Relaxed structures from a DFT study of a Ge vacancy near the interface of pseudomorphic Si0.5Ge0.5 on Si(001)

They can include metastable forms and reference structures, such as a clean host or a free molecule. Learned potentials proposed many of the starting structures, and made any amorphous part.

A periodic cell (Ge59Si180, charge -1, net moment 1 μB), relaxed in r2SCAN:
239
Lattice="12.174 0 0 0 12.174 0 0 0 33.1968" pbc="T T T"
Ge 7.91 0.592 0.715
Si 11.592 1.814 0.699
Si 3.043 3.023 0.747
Si 6.674 4.267 0.699
Ge 10.346 5.468 0.692
Ge 1.839 6.671 0.735
Si 5.463 7.955 0.708
Ge 9.12 9.156 0.724
Ge 0.631 10.303 0.727
Si 4.272 11.562 0.74
Ge 0.026 0.014 2.134
Si 3.656 1.203 2.114
Ge 7.253 2.453 2.131
Ge 11.002 3.626 2.123
Si 2.427 4.823 2.131
Ge 6.076 6.111 2.086
Si 4.883 9.749 2.115
Si 8.48 10.954 2.147
Ge 9.787 7.313 2.156
Si 1.231 8.489 2.155
Si 1.878 0.605 3.52
Si 5.436 1.792 3.525
Ge 9.132 3.041 3.543
Si 0.64 4.266 3.531
Ge 4.235 5.474 3.539
Si 11.637 7.868 3.549
Ge 3.055 9.141 3.547
Si 6.674 10.347 3.52
Ge 10.317 11.551 3.529
Ge 7.902 6.736 3.559
Ge 1.263 2.434 4.925
Si 0.026 6.053 4.923
Si 3.65 7.302 4.949
Si 7.287 8.571 4.934
Ge 10.99 9.693 4.93
Si 2.455 11.005 4.937
Si 6.052 12.156 4.885
Ge 9.726 1.208 5.009
Ge 4.879 3.61 4.976
Ge 8.506 4.876 4.987
Si 7.813 0.591 6.295
Si 11.619 1.84 6.336
Ge 5.486 7.894 6.335
Si 4.262 11.592 6.303
Si 3.048 3.051 6.391
Si 6.715 4.196 6.382
Ge 10.393 5.466 6.388
Ge 1.836 6.663 6.355
Ge 9.127 9.101 6.364
Ge 0.623 10.433 6.365
Si 7.3 2.367 7.722
Si 10.974 3.577 7.741
Ge 4.874 9.783 7.736
Ge 8.578 11.039 7.746
Si 12.157 0.089 7.788
Ge 3.663 1.21 7.779
Si 2.446 4.838 7.781
Ge 6.098 6.018 7.782
Si 9.723 7.279 7.793
Ge 1.192 8.546 7.768
Ge 9.28 2.515 9.095
Si 1.792 0.662 9.177
Si 5.523 1.822 9.16
Ge 0.587 4.253 9.181
Si 4.246 5.415 9.17
Si 7.978 6.531 9.155
Ge 11.474 8.062 9.216
Ge 3.039 9.171 9.2
Ge 6.751 10.343 9.173
Si 10.256 12.024 9.164
Si 4.809 3.59 10.547
Ge 8.598 4.577 10.491
Si 10.842 10.041 10.534
Si 2.425 11.04 10.544
Ge 6.289 0.08 10.629
Si 1.091 2.386 10.63
Si 12.163 6.144 10.559
Ge 3.663 7.258 10.582
Ge 7.364 8.415 10.562
Ge 11.214 1.637 11.844
Si 2.974 3.013 11.941
Ge 10.363 5.43 11.941
Ge 0.578 10.429 11.938
Ge 4.294 11.629 11.932
Si 8.231 0.719 11.98
Ge 6.678 4.149 11.951
Si 1.805 6.641 11.955
Si 5.51 7.867 11.959
Si 9.138 9.226 11.951
Si 3.648 1.254 13.347
Si 2.419 4.835 13.345
Ge 9.695 7.332 13.321
Ge 1.201 8.504 13.305
Ge 4.904 9.728 13.32
Si 12.132 0.037 13.384
Si 7.351 2.369 13.39
Ge 10.963 3.563 13.374
Ge 6.077 6.045 13.382
Si 8.564 11.021 13.354
Ge 1.822 0.613 14.731
Si 0.624 4.238 14.736
Ge 5.479 1.824 14.775
Si 9.101 3.071 14.781
Si 4.217 5.436 14.763
Si 7.914 6.665 14.766
Ge 11.54 7.931 14.778
Ge 3.059 9.079 14.758
Ge 6.741 10.389 14.758
Si 10.37 11.533 14.766
Ge 9.724 1.209 16.149
Ge 1.23 2.458 16.188
Si 4.862 3.668 16.168
Si 8.518 4.87 16.16
Ge 0.009 6.047 16.163
Si 3.655 7.244 16.162
Ge 7.315 8.493 16.173
Si 10.945 9.761 16.186
Ge 2.441 10.943 16.183
Si 6.074 12.171 16.193
Si 6.691 4.27 17.526
Si 10.326 5.455 17.549
Si 5.453 7.885 17.545
Si 7.889 0.596 17.556
Si 11.556 1.822 17.564
Si 3.08 3.053 17.569
Si 1.848 6.683 17.556
Si 9.152 9.127 17.563
Si 0.586 10.337 17.56
Si 4.281 11.557 17.571
Si 3.663 1.213 18.921
Si 7.296 2.438 18.899
Si 10.945 3.642 18.921
Si 2.444 4.865 18.929
Si 6.084 6.077 18.914
Si 9.748 7.291 18.912
Si 1.218 8.51 18.91
Si 4.868 9.718 18.914
Si 8.515 10.948 18.916
Si 12.17 12.17 18.918
Si 1.827 0.604 20.274
Si 5.484 1.825 20.281
Si 9.119 3.035 20.276
Si 0.606 4.254 20.275
Si 4.267 5.472 20.289
Si 7.914 6.69 20.271
Si 11.571 7.897 20.277
Si 3.04 9.124 20.276
Si 6.695 10.329 20.278
Si 10.342 11.56 20.278
Si 9.732 1.21 21.64
Si 1.215 2.428 21.637
Si 4.871 3.645 21.648
Si 8.519 4.864 21.638
Si 0.003 6.076 21.644
Si 3.653 7.301 21.642
Si 7.308 8.51 21.642
Si 10.957 9.729 21.633
Si 2.435 10.952 21.637
Si 6.089 12.164 21.634
Si 7.911 0.597 23.002
Si 11.562 1.82 22.998
Si 3.041 3.037 23.001
Si 6.698 4.255 23.006
Si 10.347 5.47 23.001
Si 1.828 6.689 23.004
Si 5.48 7.906 23.003
Si 9.134 9.121 23.001
Si 0.607 10.342 22.998
Si 4.262 11.56 22.998
Si 3.652 1.211 24.361
Si 7.306 2.426 24.364
Si 10.956 3.645 24.364
Si 2.435 4.862 24.365
Si 6.088 6.08 24.367
Si 9.741 7.295 24.365
Si 1.216 8.517 24.362
Si 4.872 9.734 24.361
Si 8.523 10.947 24.364
Si 12.171 12.168 24.361
Si 1.825 0.605 25.721
Si 5.479 1.819 25.723
Si 9.132 3.034 25.727
Si 0.608 4.257 25.726
Si 4.261 5.469 25.727
Si 7.915 6.687 25.728
Si 11.566 7.908 25.727
Si 3.044 9.126 25.721
Si 6.696 10.339 25.725
Si 10.347 11.559 25.727
Si 9.741 1.21 27.092
Si 1.219 2.432 27.086
Si 4.872 3.643 27.088
Si 8.523 4.859 27.089
Si 0 6.083 27.091
Si 3.65 7.298 27.082
Si 7.305 8.514 27.087
Si 10.957 9.734 27.09
Si 2.436 10.953 27.081
Si 6.088 12.167 27.084
Si 7.911 0.601 28.45
Si 3.046 3.039 28.449
Si 1.828 6.694 28.45
Si 5.476 7.901 28.442
Si 0.613 10.347 28.445
Si 4.261 11.561 28.444
Si 11.57 1.821 28.451
Si 6.698 4.248 28.453
Si 10.348 5.471 28.452
Si 9.129 9.126 28.452
Si 3.653 1.212 29.811
Si 7.301 2.422 29.819
Si 10.96 3.645 29.815
Si 2.44 4.867 29.81
Si 6.082 6.076 29.808
Si 9.732 7.296 29.812
Si 1.22 8.525 29.808
Si 4.871 9.729 29.797
Si 8.523 10.954 29.815
Si 0.014 12.172 29.812
Si 1.839 0.6 31.186
Si 5.468 1.822 31.183
Si 9.132 3.031 31.175
Si 0.62 4.251 31.171
Si 4.261 5.473 31.181
Si 7.9 6.69 31.174
Si 11.564 7.912 31.161
Si 3.052 9.129 31.168
Si 6.689 10.341 31.165
Si 10.359 11.567 31.166
Si 9.769 1.215 32.538
Si 1.236 2.432 32.547
Si 8.488 4.851 32.524
Si 0.009 6.087 32.506
Si 3.671 7.313 32.532
Si 7.28 8.517 32.531
Si 10.96 9.739 32.517
Si 2.474 10.95 32.545
Si 6.062 12.156 32.529
Si 4.85 3.645 32.555

A periodic cell (Ge59Si180), relaxed in r2SCAN:
239
Lattice="12.174 0 0 0 12.174 0 0 0 33.1968" pbc="T T T"
Ge 7.909 0.589 0.709
Si 11.593 1.811 0.694
Si 3.044 3.022 0.742
Si 6.673 4.262 0.692
Ge 10.347 5.464 0.685
Ge 1.841 6.668 0.73
Si 5.462 7.953 0.702
Ge 9.118 9.155 0.718
Ge 0.632 10.3 0.721
Si 4.272 11.56 0.736
Ge 0.028 0.011 2.127
Si 3.655 1.201 2.107
Ge 7.252 2.449 2.124
Ge 11.004 3.624 2.116
Si 2.429 4.821 2.127
Ge 6.072 6.106 2.075
Ge 9.787 7.31 2.145
Si 1.233 8.485 2.147
Si 4.882 9.746 2.11
Si 8.476 10.952 2.141
Si 1.879 0.601 3.514
Si 5.434 1.791 3.518
Ge 9.132 3.038 3.531
Si 0.641 4.262 3.526
Ge 4.236 5.473 3.536
Ge 7.898 6.733 3.541
Si 11.638 7.861 3.534
Ge 3.056 9.134 3.541
Si 6.67 10.345 3.515
Ge 10.316 11.549 3.517
Ge 1.267 2.43 4.919
Si 0.028 6.051 4.915
Si 3.649 7.298 4.949
Si 7.281 8.561 4.919
Ge 10.991 9.687 4.91
Si 2.458 10.999 4.928
Si 6.045 12.156 4.88
Ge 9.726 1.206 4.996
Ge 4.881 3.607 4.972
Ge 8.502 4.877 4.968
Si 7.812 0.593 6.282
Si 11.619 1.835 6.323
Ge 5.486 7.895 6.334
Ge 9.13 9.08 6.333
Ge 0.624 10.418 6.344
Si 4.257 11.592 6.304
Si 3.05 3.049 6.389
Si 6.719 4.201 6.371
Ge 10.386 5.469 6.366
Ge 1.834 6.656 6.353
Si 7.303 2.369 7.711
Si 10.971 3.583 7.714
Ge 4.876 9.786 7.736
Ge 8.566 11.012 7.701
Si 12.16 0.073 7.762
Ge 3.659 1.21 7.785
Si 2.442 4.83 7.78
Ge 6.093 6.015 7.778
Si 9.721 7.274 7.781
Ge 1.195 8.544 7.761
Ge 9.285 2.535 9.076
Si 7.973 6.537 9.144
Si 10.249 11.965 9.104
Si 1.775 0.648 9.175
Si 5.532 1.83 9.16
Ge 0.564 4.255 9.171
Si 4.239 5.413 9.169
Ge 11.476 8.052 9.202
Ge 3.042 9.17 9.197
Ge 6.766 10.342 9.167
Si 4.767 3.577 10.545
Ge 8.575 4.581 10.481
Si 10.86 10.031 10.52
Si 2.468 11.05 10.543
Ge 6.386 0.11 10.611
Si 0.996 2.363 10.608
Si 12.152 6.143 10.558
Ge 3.661 7.257 10.581
Ge 7.372 8.417 10.562
Si 2.908 2.995 11.945
Ge 6.65 4.151 11.946
Ge 10.34 5.442 11.935
Si 9.155 9.226 11.947
Ge 0.602 10.431 11.927
Ge 4.358 11.648 11.933
Si 8.347 0.747 12.047
Ge 11.137 1.658 11.978
Si 1.798 6.642 11.953
Si 5.513 7.869 11.956
Si 3.649 1.256 13.339
Si 2.407 4.836 13.344
Ge 9.695 7.339 13.328
Ge 1.203 8.506 13.307
Ge 4.915 9.73 13.317
Si 7.37 2.402 13.402
Ge 10.93 3.622 13.425
Ge 6.073 6.05 13.384
Si 8.597 11.003 13.376
Si 12.118 12.172 13.406
Ge 1.823 0.621 14.731
Ge 5.483 1.822 14.77
Si 9.088 3.098 14.829
Si 0.631 4.246 14.755
Si 4.213 5.437 14.761
Si 7.91 6.673 14.77
Ge 11.543 7.931 14.783
Ge 3.063 9.085 14.755
Ge 6.74 10.398 14.762
Si 10.376 11.514 14.813
Si 6.075 0.002 16.197
Ge 9.725 1.214 16.164
Ge 1.23 2.458 16.196
Si 4.87 3.673 16.164
Si 8.509 4.897 16.191
Ge 0.007 6.055 16.177
Si 3.655 7.247 16.161
Ge 7.319 8.5 16.176
Si 10.951 9.743 16.216
Ge 2.434 10.943 16.182
Si 6.683 4.279 17.541
Si 5.452 7.891 17.544
Si 7.887 0.599 17.566
Si 11.558 1.824 17.576
Si 3.088 3.053 17.569
Si 10.328 5.464 17.567
Si 1.851 6.687 17.56
Si 9.149 9.124 17.58
Si 0.592 10.335 17.576
Si 4.276 11.562 17.57
Si 3.663 1.216 18.925
Si 7.294 2.443 18.907
Si 10.947 3.646 18.93
Si 2.448 4.867 18.929
Si 6.08 6.086 18.923
Si 9.748 7.295 18.93
Si 1.223 8.509 18.921
Si 4.866 9.722 18.914
Si 8.514 10.951 18.925
Si 12.172 12.17 18.927
Si 1.829 0.607 20.28
Si 5.484 1.826 20.286
Si 9.119 3.038 20.283
Si 0.611 4.256 20.278
Si 4.265 5.477 20.295
Si 7.912 6.691 20.281
Si 11.574 7.9 20.287
Si 3.043 9.126 20.284
Si 6.691 10.331 20.281
Si 10.342 11.562 20.284
Si 9.733 1.212 21.645
Si 1.217 2.43 21.642
Si 8.518 4.865 21.644
Si 0.005 6.077 21.648
Si 3.654 7.303 21.65
Si 7.306 8.513 21.647
Si 10.958 9.732 21.64
Si 2.436 10.954 21.642
Si 6.088 12.165 21.639
Si 4.871 3.648 21.651
Si 7.911 0.597 23.005
Si 11.563 1.822 23.001
Si 3.042 3.039 23.005
Si 6.697 4.255 23.01
Si 10.348 5.47 23.004
Si 1.828 6.69 23.009
Si 5.481 7.907 23.009
Si 9.133 9.122 23.005
Si 0.608 10.344 23.002
Si 4.262 11.561 23.002
Si 3.652 1.212 24.364
Si 7.306 2.425 24.366
Si 10.957 3.646 24.366
Si 2.436 4.863 24.368
Si 6.088 6.08 24.37
Si 9.741 7.296 24.366
Si 1.216 8.518 24.365
Si 4.871 9.735 24.364
Si 8.523 10.947 24.367
Si 12.172 12.17 24.364
Si 1.825 0.606 25.723
Si 5.479 1.819 25.725
Si 9.133 3.033 25.728
Si 0.608 4.258 25.727
Si 4.262 5.469 25.729
Si 7.917 6.687 25.729
Si 11.566 7.908 25.728
Si 3.044 9.126 25.723
Si 6.697 10.339 25.726
Si 10.348 11.559 25.728
Si 9.741 1.21 27.092
Si 1.219 2.432 27.087
Si 4.873 3.642 27.088
Si 8.523 4.858 27.09
Si 0 6.083 27.091
Si 3.65 7.298 27.083
Si 7.306 8.513 27.087
Si 10.956 9.734 27.09
Si 2.436 10.953 27.081
Si 6.088 12.166 27.085
Si 7.911 0.6 28.449
Si 3.046 3.038 28.448
Si 1.827 6.693 28.449
Si 5.477 7.9 28.441
Si 0.613 10.347 28.444
Si 4.261 11.559 28.443
Si 11.57 1.821 28.45
Si 6.698 4.247 28.452
Si 10.348 5.47 28.451
Si 9.129 9.125 28.451
Si 3.652 1.21 29.808
Si 7.301 2.42 29.817
Si 10.96 3.644 29.813
Si 2.44 4.866 29.807
Si 6.083 6.074 29.806
Si 9.733 7.295 29.811
Si 1.22 8.524 29.806
Si 4.871 9.728 29.795
Si 8.523 10.953 29.813
Si 0.014 12.171 29.811
Si 1.839 0.599 31.183
Si 5.468 1.819 31.179
Si 9.132 3.029 31.172
Si 0.62 4.249 31.167
Si 4.262 5.471 31.177
Si 7.901 6.687 31.17
Si 11.564 7.911 31.159
Si 3.052 9.127 31.164
Si 6.688 10.339 31.162
Si 10.36 11.566 31.163
Si 9.769 1.213 32.535
Si 1.237 2.43 32.543
Si 4.849 3.642 32.549
Si 8.487 4.848 32.52
Si 0.01 6.085 32.502
Si 3.671 7.311 32.526
Si 7.28 8.514 32.526
Si 10.96 9.738 32.513
Si 2.474 10.948 32.54
Si 6.061 12.154 32.525

A periodic cell (Ge59Si180, charge +1, net moment 1 μB), relaxed in r2SCAN:
239
Lattice="12.174 0 0 0 12.174 0 0 0 33.1968" pbc="T T T"
Ge 7.912 0.588 0.709
Si 11.597 1.811 0.694
Si 3.048 3.022 0.744
Si 6.676 4.263 0.693
Ge 10.349 5.464 0.685
Ge 1.843 6.668 0.732
Si 5.463 7.954 0.703
Ge 9.119 9.155 0.718
Ge 0.634 10.299 0.721
Si 4.274 11.561 0.737
Ge 0.031 0.012 2.129
Si 3.659 1.202 2.111
Ge 7.254 2.449 2.125
Ge 11.006 3.625 2.118
Si 2.431 4.82 2.129
Ge 6.073 6.107 2.078
Ge 9.787 7.311 2.148
Si 1.232 8.485 2.15
Si 4.884 9.748 2.112
Si 8.478 10.952 2.144
Si 1.882 0.6 3.517
Si 5.44 1.789 3.523
Ge 9.136 3.036 3.533
Si 0.644 4.261 3.53
Ge 4.241 5.471 3.541
Ge 7.902 6.731 3.546
Si 11.638 7.859 3.538
Ge 3.059 9.134 3.542
Si 6.674 10.345 3.519
Ge 10.32 11.548 3.517
Ge 1.268 2.429 4.924
Si 0.027 6.048 4.921
Si 3.648 7.297 4.949
Si 7.279 8.561 4.925
Ge 10.992 9.688 4.914
Si 2.461 10.999 4.93
Si 6.05 12.156 4.888
Ge 9.73 1.205 5
Ge 4.883 3.605 4.977
Ge 8.501 4.872 4.973
Si 7.82 0.592 6.29
Si 11.62 1.83 6.331
Ge 5.486 7.892 6.336
Ge 9.133 9.078 6.336
Ge 0.627 10.415 6.346
Si 4.261 11.59 6.306
Si 3.052 3.047 6.394
Si 6.723 4.198 6.382
Ge 10.386 5.462 6.373
Ge 1.837 6.654 6.355
Si 7.304 2.364 7.723
Si 10.974 3.579 7.725
Ge 4.873 9.782 7.736
Ge 8.567 11.01 7.711
Si 12.165 0.07 7.767
Ge 3.661 1.207 7.786
Si 2.445 4.83 7.781
Ge 6.091 6.015 7.78
Si 9.721 7.271 7.783
Ge 1.197 8.541 7.762
Ge 9.286 2.546 9.095
Si 7.972 6.542 9.145
Si 10.262 11.943 9.115
Si 1.78 0.645 9.177
Si 5.528 1.827 9.164
Ge 0.572 4.254 9.174
Si 4.241 5.412 9.172
Ge 11.482 8.042 9.201
Ge 3.044 9.165 9.197
Ge 6.762 10.338 9.167
Si 4.769 3.578 10.546
Ge 8.572 4.59 10.484
Si 10.865 10.015 10.522
Si 2.466 11.045 10.542
Ge 6.372 0.102 10.61
Si 1.009 2.365 10.607
Si 12.155 6.14 10.559
Ge 3.66 7.256 10.581
Ge 7.368 8.417 10.562
Si 2.914 2.997 11.945
Ge 6.649 4.154 11.946
Ge 10.342 5.447 11.935
Si 9.155 9.221 11.944
Ge 0.606 10.422 11.928
Ge 4.351 11.642 11.935
Si 8.326 0.739 12.036
Ge 11.15 1.664 11.962
Si 1.802 6.64 11.953
Si 5.513 7.868 11.956
Si 3.648 1.256 13.336
Si 2.408 4.835 13.343
Ge 9.693 7.34 13.328
Ge 1.205 8.501 13.307
Ge 4.913 9.728 13.316
Si 7.367 2.402 13.394
Ge 10.927 3.622 13.418
Ge 6.071 6.052 13.383
Si 8.595 11.001 13.369
Si 12.115 12.171 13.394
Ge 1.82 0.623 14.726
Si 0.631 4.244 14.75
Ge 5.481 1.82 14.767
Si 9.086 3.094 14.822
Si 4.213 5.437 14.76
Si 7.91 6.672 14.768
Ge 11.545 7.932 14.782
Ge 3.064 9.084 14.757
Ge 6.739 10.397 14.759
Si 10.374 11.518 14.805
Si 6.074 0.002 16.194
Ge 9.723 1.214 16.161
Ge 1.225 2.458 16.193
Si 4.867 3.672 16.162
Si 8.507 4.895 16.186
Ge 0.003 6.053 16.173
Si 3.655 7.246 16.16
Ge 7.318 8.5 16.174
Si 10.949 9.745 16.209
Ge 2.43 10.944 16.177
Si 6.682 4.277 17.538
Si 5.452 7.892 17.544
Si 7.886 0.599 17.564
Si 11.555 1.824 17.574
Si 3.086 3.051 17.566
Si 10.325 5.462 17.564
Si 1.85 6.686 17.557
Si 9.148 9.126 17.576
Si 0.59 10.336 17.572
Si 4.274 11.563 17.566
Si 3.66 1.216 18.922
Si 7.292 2.443 18.906
Si 10.944 3.646 18.929
Si 2.445 4.866 18.927
Si 6.078 6.086 18.92
Si 9.745 7.295 18.927
Si 1.22 8.51 18.917
Si 4.863 9.723 18.912
Si 8.511 10.952 18.923
Si 12.168 12.171 18.925
Si 1.827 0.607 20.278
Si 5.481 1.827 20.285
Si 9.117 3.038 20.282
Si 0.608 4.256 20.277
Si 4.264 5.476 20.292
Si 7.911 6.691 20.279
Si 11.572 7.9 20.285
Si 3.041 9.125 20.281
Si 6.689 10.332 20.28
Si 10.34 11.562 20.283
Si 9.73 1.214 21.644
Si 1.215 2.431 21.641
Si 4.869 3.649 21.65
Si 8.516 4.866 21.643
Si 0.003 6.078 21.648
Si 3.651 7.304 21.648
Si 7.303 8.514 21.646
Si 10.955 9.733 21.639
Si 2.433 10.955 21.64
Si 6.085 12.167 21.638
Si 7.91 0.599 23.005
Si 11.561 1.823 23.001
Si 3.04 3.04 23.004
Si 6.696 4.257 23.009
Si 10.347 5.471 23.003
Si 1.827 6.691 23.008
Si 5.479 7.908 23.008
Si 9.132 9.123 23.004
Si 0.606 10.345 23.001
Si 4.26 11.562 23.001
Si 3.65 1.214 24.363
Si 7.304 2.428 24.365
Si 10.955 3.648 24.366
Si 2.434 4.865 24.368
Si 6.086 6.082 24.37
Si 9.74 7.298 24.366
Si 1.214 8.52 24.365
Si 4.869 9.737 24.364
Si 8.521 10.95 24.366
Si 12.17 12.172 24.363
Si 1.825 0.607 25.723
Si 5.478 1.82 25.724
Si 9.132 3.035 25.727
Si 0.607 4.259 25.727
Si 4.261 5.471 25.728
Si 7.916 6.688 25.728
Si 11.565 7.91 25.728
Si 3.043 9.128 25.722
Si 6.696 10.341 25.726
Si 10.347 11.561 25.727
Si 9.74 1.212 27.092
Si 1.218 2.435 27.086
Si 4.872 3.645 27.088
Si 8.523 4.861 27.089
Si -0.001 6.086 27.09
Si 3.649 7.3 27.082
Si 7.305 8.515 27.087
Si 10.955 9.737 27.09
Si 2.436 10.956 27.081
Si 6.087 12.169 27.084
Si 7.912 0.602 28.448
Si 11.571 1.822 28.45
Si 3.046 3.039 28.447
Si 1.827 6.695 28.448
Si 5.477 7.902 28.44
Si 0.613 10.348 28.443
Si 4.262 11.562 28.443
Si 6.699 4.249 28.451
Si 10.348 5.471 28.45
Si 9.129 9.127 28.451
Si 0.015 0 29.811
Si 3.653 1.213 29.808
Si 7.302 2.422 29.817
Si 10.96 3.647 29.813
Si 2.441 4.869 29.807
Si 6.082 6.077 29.805
Si 9.733 7.298 29.81
Si 1.22 8.527 29.806
Si 4.871 9.731 29.795
Si 8.523 10.955 29.813
Si 1.841 0.6 31.183
Si 5.47 1.821 31.179
Si 9.134 3.03 31.171
Si 0.623 4.25 31.167
Si 4.263 5.472 31.177
Si 7.902 6.689 31.169
Si 11.566 7.912 31.158
Si 3.053 9.128 31.164
Si 6.689 10.34 31.161
Si 10.361 11.566 31.163
Si 9.771 1.215 32.535
Si 1.24 2.432 32.543
Si 4.851 3.644 32.55
Si 8.488 4.85 32.519
Si 0.012 6.086 32.502
Si 3.671 7.313 32.527
Si 7.28 8.515 32.526
Si 10.96 9.739 32.514
Si 2.475 10.95 32.541
Si 6.062 12.156 32.525
